Relaxed point defects in CaTi2O5 (Pmmn)

Each is one defect in a periodic cell, named by the atoms that it adds and removes. Nearby atoms may have rearranged, and its site needn't be the most stable one. Unless it was free, the lattice is the bulk crystal's, which may come from another functional.

Sb in place of one Ti atom (Ca12O60SbTi23, charge +1), loosely relaxed in r2SCAN:
96
Lattice="0 0 9.8044 10.8216 0 0 0 11.5994 0" pbc="T T T"
O 0.903 7.264 0.065
O 4.496 7.27 0.23
O 8.127 7.27 0.23
O 0.901 10.13 0.233
O 4.51 10.139 0.218
O 8.118 10.139 0.219
Ca 0.903 2.867 0.651
Ca 4.515 2.891 0.678
Ca 8.112 2.89 0.678
Sb 0.905 6.904 1.88
Ti 4.529 6.95 1.913
Ti 8.097 6.95 1.913
Ti 0.903 10.488 1.908
Ti 4.512 10.473 1.905
Ti 8.117 10.473 1.905
O 0.903 0.867 2.299
O 4.506 0.879 2.314
O 8.123 0.879 2.313
O 2.682 2.886 2.287
O 6.314 2.904 2.298
O 9.945 2.886 2.287
O 0.903 4.943 2.281
O 4.507 4.932 2.338
O 8.121 4.933 2.34
O 2.691 6.668 2.615
O 6.313 6.681 2.579
O 9.937 6.667 2.612
O 0.905 8.684 2.643
O 4.498 8.7 2.615
O 8.13 8.7 2.614
O 2.703 10.712 2.599
O 6.314 10.718 2.586
O 9.926 10.711 2.6
Ti 2.706 1.107 3.002
Ti 6.314 1.128 2.996
Ti 9.921 1.108 3.002
Ti 2.748 4.604 3.005
Ti 9.879 4.604 3.005
Ti 6.314 4.657 3.01
Ca 6.314 8.712 4.221
Ca 2.728 8.735 4.266
Ca 9.899 8.736 4.267
O 2.703 1.444 4.686
O 9.924 1.445 4.686
O 6.314 1.456 4.683
O 2.727 4.296 4.689
O 6.312 4.328 4.694
O 9.901 4.297 4.689
O 0.901 7.255 5.111
O 4.515 7.261 5.111
O 8.112 7.261 5.111
O 0.903 10.154 5.106
O 4.52 10.15 5.119
O 8.108 10.15 5.119
Ca 0.903 2.877 5.623
Ca 4.519 2.879 5.622
Ca 8.108 2.88 5.622
Ti 0.902 6.929 6.805
Ti 4.516 6.925 6.802
Ti 8.112 6.926 6.802
Ti 0.903 10.481 6.798
Ti 4.519 10.477 6.81
Ti 8.109 10.477 6.81
O 0.903 0.881 7.215
O 4.513 0.882 7.215
O 8.114 0.882 7.216
O 2.706 2.901 7.209
O 6.314 2.898 7.212
O 9.921 2.9 7.209
O 0.903 4.923 7.207
O 4.511 4.921 7.218
O 8.116 4.921 7.217
O 2.711 6.683 7.475
O 6.314 6.68 7.502
O 9.915 6.683 7.477
O 0.903 8.71 7.486
O 4.518 8.702 7.496
O 8.109 8.703 7.497
O 2.709 10.719 7.487
O 6.314 10.724 7.508
O 9.919 10.72 7.487
Ti 2.71 1.13 7.897
Ti 6.313 1.131 7.91
Ti 9.917 1.13 7.897
Ti 2.706 4.676 7.898
Ti 6.314 4.673 7.905
Ti 9.922 4.676 7.899
Ca 2.72 8.732 9.057
Ca 6.314 8.71 9.095
Ca 9.907 8.732 9.056
O 2.71 1.454 9.588
O 6.313 1.461 9.599
O 9.917 1.454 9.588
O 2.698 4.35 9.592
O 6.314 4.342 9.596
O 9.929 4.35 9.593

Sb in place of one Ti atom (Ca12O60SbTi23, atomic moments summing to 0.8 μB), loosely relaxed in r2SCAN:
96
Lattice="0 0 9.8044 10.8216 0 0 0 11.5994 0" pbc="T T T"
O 4.473 7.266 0.23
O 8.152 7.266 0.229
O 4.527 10.142 0.223
O 8.104 10.142 0.223
O 0.904 10.19 0.213
Ca 0.904 2.872 0.73
Ca 4.515 2.893 0.704
Ca 8.113 2.893 0.703
Sb 0.903 6.875 1.711
Ti 4.523 6.917 1.915
Ti 8.105 6.917 1.913
Ti 0.904 10.488 1.906
Ti 4.515 10.456 1.918
Ti 8.115 10.456 1.918
O 0.904 0.881 2.333
O 4.517 0.854 2.329
O 8.112 0.854 2.329
O 2.749 2.865 2.312
O 6.314 2.875 2.305
O 9.88 2.865 2.31
O 4.522 4.896 2.308
O 8.106 4.896 2.307
O 0.904 4.78 2.402
O 2.732 6.631 2.646
O 9.896 6.63 2.643
O 6.314 6.665 2.596
O 0.902 8.69 2.578
O 4.505 8.685 2.614
O 8.124 8.685 2.614
O 2.708 10.711 2.591
O 6.315 10.698 2.611
O 9.921 10.711 2.592
Ti 2.717 1.11 3.021
Ti 6.315 1.112 3.013
Ti 9.912 1.109 3.021
Ti 2.738 4.62 3.043
Ti 6.314 4.644 3.001
Ti 9.891 4.619 3.041
Ca 2.703 8.687 4.216
Ca 6.315 8.695 4.21
Ca 9.926 8.687 4.215
O 2.712 1.442 4.71
O 6.315 1.447 4.703
O 9.918 1.442 4.71
O 2.748 4.303 4.732
O 6.315 4.319 4.692
O 9.881 4.304 4.73
O 0.904 7.268 5.147
O 4.528 7.263 5.124
O 8.1 7.263 5.124
O 4.51 10.146 5.104
O 8.119 10.146 5.103
O 0.905 10.167 5.057
Ca 0.904 2.903 5.62
Ca 4.522 2.892 5.624
Ca 8.108 2.892 5.624
Ti 0.905 10.513 6.746
Ti 4.52 6.936 6.815
Ti 8.109 6.936 6.814
Ti 0.904 6.961 6.842
Ti 4.518 10.487 6.791
Ti 8.113 10.487 6.79
O 0.905 0.906 7.206
O 4.513 0.894 7.216
O 8.117 0.894 7.216
O 2.71 2.916 7.219
O 6.315 2.908 7.217
O 9.92 2.917 7.219
O 0.904 4.939 7.226
O 4.515 4.93 7.236
O 8.115 4.93 7.236
O 0.904 8.767 7.438
O 2.722 6.695 7.475
O 6.315 6.689 7.528
O 9.908 6.695 7.474
O 4.528 8.72 7.495
O 8.102 8.72 7.495
O 2.709 10.743 7.46
O 6.315 10.739 7.483
O 9.922 10.743 7.458
Ti 2.709 1.146 7.899
Ti 6.315 1.138 7.906
Ti 9.921 1.146 7.898
Ti 2.703 4.689 7.912
Ti 6.315 4.678 7.919
Ti 9.927 4.689 7.912
Ca 2.721 8.79 9.039
Ca 9.908 8.791 9.04
Ca 6.315 8.708 9.109
O 2.708 1.464 9.591
O 6.315 1.461 9.597
O 9.921 1.463 9.59
O 6.315 4.341 9.607
O 2.684 4.36 9.606
O 9.946 4.361 9.606
O 0.903 7.386 9.669

Sb in place of one Ti atom (Ca24O120SbTi47, charge -1), relaxed in r2SCAN:
192
Lattice="-10.8216 0 -9.8044 -10.8216 0 9.8044 0 11.5994 -9.8044" pbc="T T T"
Ti -9.922 10.473 -17.671
O -11.734 10.715 -17.024
Ca -11.722 8.677 -15.423
O -9.92 10.228 -14.675
O -13.559 10.158 -14.565
O -9.921 7.275 -14.468
Ti -9.92 10.586 -12.985
Ti -13.556 10.516 -12.883
Ti -6.284 10.514 -12.877
Ti -13.531 6.962 -12.809
Ti -9.922 7.019 -12.759
Ti -17.155 10.481 -12.831
O -9.92 4.971 -12.397
O -9.92 8.861 -12.307
O -11.733 10.786 -12.257
O -8.107 10.785 -12.253
O -11.74 6.723 -12.155
O -8.101 6.724 -12.158
O -13.548 8.759 -12.156
O -15.347 10.755 -12.162
O -4.491 10.754 -12.162
O -6.292 8.758 -12.149
Ti -11.707 4.712 -11.708
Ca -11.728 8.893 -10.633
Ca -8.114 8.892 -10.629
Ca -15.314 8.725 -10.513
Ca -4.522 8.727 -10.511
O -11.702 1.488 -10.053
O -9.921 7.584 -10.124
O -11.672 4.377 -10.014
O -8.167 4.377 -10.017
O -9.92 10.291 -9.655
O -17.128 7.274 -9.611
O -13.468 7.272 -9.611
O -6.375 7.274 -9.611
O -17.12 10.141 -9.585
O -2.717 10.141 -9.576
O -13.532 10.153 -9.6
O -6.306 10.153 -9.594
Ca -13.537 2.9 -9.113
Ca -9.921 2.889 -9.012
Sb -9.923 6.793 -8.369
Ti -17.137 6.923 -7.926
Ti -13.538 6.886 -7.926
Ti -6.307 6.889 -7.927
Ti -2.702 6.923 -7.926
Ti -13.515 10.438 -7.899
Ti -9.919 10.445 -7.947
Ti -6.325 10.438 -7.892
Ti -17.121 10.457 -7.892
Ti -2.72 10.457 -7.882
O -17.15 4.906 -7.554
O -13.557 0.844 -7.483
O -9.92 0.9 -7.462
O -15.369 2.867 -7.535
O -11.846 2.86 -7.495
O -7.995 2.861 -7.5
O -13.574 4.872 -7.545
O -6.27 4.874 -7.548
O -9.921 8.623 -7.397
O -11.802 6.603 -7.151
O -8.043 6.603 -7.154
O -18.943 6.668 -7.241
O -15.348 6.661 -7.23
O -4.494 6.661 -7.235
O -20.742 8.682 -7.212
O -17.136 8.682 -7.208
O -13.532 8.669 -7.217
O -6.31 8.669 -7.213
O -2.705 8.679 -7.205
O -18.929 10.716 -7.224
O -15.311 10.694 -7.21
O -11.712 10.691 -7.221
O -8.13 10.691 -7.219
O -4.53 10.694 -7.203
O -9.922 4.528 -7.072
Ti -15.351 4.646 -6.85
Ti -4.495 4.647 -6.852
Ti -11.746 1.127 -6.79
Ti -8.093 1.129 -6.793
Ti -11.766 4.643 -6.714
Ti -8.078 4.641 -6.718
Ca -11.699 8.608 -5.676
Ca -8.142 8.606 -5.674
Ca -18.939 8.68 -5.619
Ca -15.317 8.68 -5.623
Ca -4.523 8.675 -5.622
O -18.945 4.329 -5.173
O -15.355 4.328 -5.155
O -4.487 4.328 -5.157
O -15.365 1.459 -5.126
O -11.739 1.46 -5.099
O -8.101 1.46 -5.101
O -4.476 1.458 -5.126
O -11.877 4.347 -5.022
O -7.965 4.346 -5.026
O -17.103 10.158 -4.755
O -17.126 7.274 -4.697
O -13.541 7.277 -4.66
O -9.92 7.265 -4.66
O -6.299 7.274 -4.661
O -2.714 7.27 -4.698
O -13.508 10.125 -4.709
O -9.918 10.094 -4.728
O -6.33 10.122 -4.708
Ca -9.92 2.976 -4.259
Ca -17.149 2.929 -4.227
Ca -13.572 2.906 -4.212
Ca -6.27 2.905 -4.214
Ca -2.69 2.93 -4.227
Ti -17.131 6.964 -3.003
Ti -13.531 6.958 -2.971
Ti -9.917 6.957 -2.968
Ti -6.305 6.953 -2.972
Ti -13.504 10.485 -3.028
Ti -9.917 10.479 -3.048
O -9.919 0.954 -2.654
O -17.156 0.904 -2.626
O -13.554 0.921 -2.635
O -6.285 0.919 -2.633
O -2.68 0.905 -2.627
O -18.947 2.945 -2.624
O -15.36 2.931 -2.621
O -11.737 2.935 -2.638
O -8.103 2.933 -2.64
O -4.479 2.929 -2.624
O -0.891 2.945 -2.622
O -13.544 4.95 -2.572
O -9.919 4.94 -2.605
O -6.295 4.946 -2.574
O -17.143 4.954 -2.591
O -2.696 4.952 -2.591
O -15.337 6.712 -2.288
O -11.724 6.704 -2.296
O -8.112 6.701 -2.296
O -4.501 6.709 -2.288
O -13.523 8.733 -2.288
O -9.918 8.734 -2.293
O -6.313 8.729 -2.289
O -11.706 10.744 -2.333
O -8.13 10.744 -2.331
Ti -11.733 1.17 -1.977
Ti -8.105 1.168 -1.974
Ti -18.951 1.169 -1.939
Ti -15.354 1.155 -1.941
Ti -4.483 1.153 -1.943
Ti -18.954 4.712 -1.908
Ti -15.344 4.694 -1.903
Ti -11.729 4.69 -1.923
Ti -8.109 4.687 -1.925
Ti -4.494 4.69 -1.904
Ca -11.724 8.742 -0.695
Ca -8.114 8.74 -0.695
O -11.732 1.468 -0.28
O -8.108 1.467 -0.278
O -4.495 1.469 -0.252
O -18.956 1.49 -0.248
O -15.343 1.471 -0.249
O -15.33 4.343 -0.219
O -11.719 4.335 -0.239
O -8.121 4.334 -0.24
O -4.509 4.34 -0.22
O -13.532 7.275 0.193
O -9.92 7.284 0.189
O -9.92 10.153 0.246
Ca -17.124 2.902 0.689
Ca -13.521 2.877 0.663
Ca -9.921 2.87 0.656
Ca -6.32 2.876 0.663
Ti -9.919 6.927 1.874
O -13.515 4.906 2.25
O -9.921 4.908 2.247
O -17.105 0.844 2.318
O -13.511 0.851 2.291
O -9.921 0.868 2.303
O -6.33 0.851 2.293
O -15.295 2.867 2.27
O -11.719 2.875 2.256
O -8.124 2.875 2.256
O -11.718 6.668 2.563
Ti -11.721 4.65 2.938
Ti -8.124 4.65 2.939
Ti -15.308 1.112 2.99
Ti -11.716 1.112 2.984
Ti -8.126 1.113 2.983
Ti -4.533 1.112 2.991
O -11.718 4.329 4.629
O -11.72 1.471 4.669
O -8.12 1.472 4.668
Ca -9.92 2.932 5.574
O -9.917 0.904 7.146
Ti -11.704 1.167 7.865
